Relaxed crystal structures

Y2RhAs (Cmcm), relaxed in PBE:
{"group": "Cmcm", "cell": {"a": 3.98, "b": 22.727, "c": 4.118}, "sites": [["Y", "4c", 0, 0.0656, 0.25], ["Y", "4c", 0, 0.3196, 0.25], ["As", "4c", 0, 0.1901, 0.25], ["Rh", "4c", 0, 0.4602, 0.25]]}

La3Rh2Te2 (R-3m), relaxed in PBE:
{"group": "R-3m", "cell": {"a": 4.406, "c": 36.718}, "sites": [["La", "3a", 0, 0, 0], ["La", "6c", 0, 0, 0.449], ["Te", "6c", 0, 0, 0.2791], ["Rh", "6c", 0, 0, 0.1661]]}

Y3Rh2As2 (R-3m), relaxed in PBE:
{"group": "R-3m", "cell": {"a": 4.208, "c": 31.662}, "sites": [["Y", "3a", 0, 0, 0], ["Y", "6c", 0, 0, 0.4382], ["As", "6c", 0, 0, 0.2813], ["Rh", "6c", 0, 0, 0.1665]]}

La2EuRh2Te2 (R-3m), relaxed in PBE:
{"group": "R-3m", "cell": {"a": 4.432, "c": 36.204}, "sites": [["Eu", "3a", 0, 0, 0], ["La", "6c", 0, 0, 0.4484], ["Te", "6c", 0, 0, 0.2792], ["Rh", "6c", 0, 0, 0.166]]}

La4Eu3Rh4Te5 (R-3m), relaxed in PBE:
{"group": "R-3m", "cell": {"a": 4.444, "c": 83.936}, "sites": [["Eu", "3a", 0, 0, 0], ["Eu", "6c", 0, 0, 0.1901], ["La", "6c", 0, 0, 0.3828], ["La", "6c", 0, 0, 0.4272], ["Te", "6c", 0, 0, 0.31], ["Te", "6c", 0, 0, 0.1202], ["Te", "3b", 0, 0, 0.5], ["Rh", "6c", 0, 0, 0.0714], ["Rh", "6c", 0, 0, 0.2613]]}

La3Eu4Rh4Te5 (R-3m), relaxed in PBE:
{"group": "R-3m", "cell": {"a": 4.442, "c": 83.393}, "sites": [["La", "3a", 0, 0, 0], ["La", "6c", 0, 0, 0.0461], ["Eu", "6c", 0, 0, 0.4294], ["Eu", "6c", 0, 0, 0.1902], ["Te", "6c", 0, 0, 0.2602], ["Te", "6c", 0, 0, 0.1199], ["Te", "3b", 0, 0, 0.5], ["Rh", "6c", 0, 0, 0.3092], ["Rh", "6c", 0, 0, 0.3577]]}

La4Yb3Rh4Te5 (R-3m), relaxed in PBE:
{"group": "R-3m", "cell": {"a": 4.41, "c": 82.25}, "sites": [["Yb", "3a", 0, 0, 0], ["Yb", "6c", 0, 0, 0.1893], ["La", "6c", 0, 0, 0.3826], ["La", "6c", 0, 0, 0.4282], ["Te", "6c", 0, 0, 0.3111], ["Te", "6c", 0, 0, 0.1221], ["Te", "3b", 0, 0, 0.5], ["Rh", "6c", 0, 0, 0.0718], ["Rh", "6c", 0, 0, 0.2609]]}

Eu3Y4Rh4Te5 (R-3m), relaxed in PBE:
{"group": "R-3m", "cell": {"a": 4.36, "c": 81.163}, "sites": [["Eu", "3a", 0, 0, 0], ["Eu", "6c", 0, 0, 0.1912], ["Y", "6c", 0, 0, 0.3829], ["Y", "6c", 0, 0, 0.426], ["Te", "6c", 0, 0, 0.3086], ["Te", "6c", 0, 0, 0.1176], ["Te", "3b", 0, 0, 0.5], ["Rh", "6c", 0, 0, 0.0709], ["Rh", "6c", 0, 0, 0.262]]}
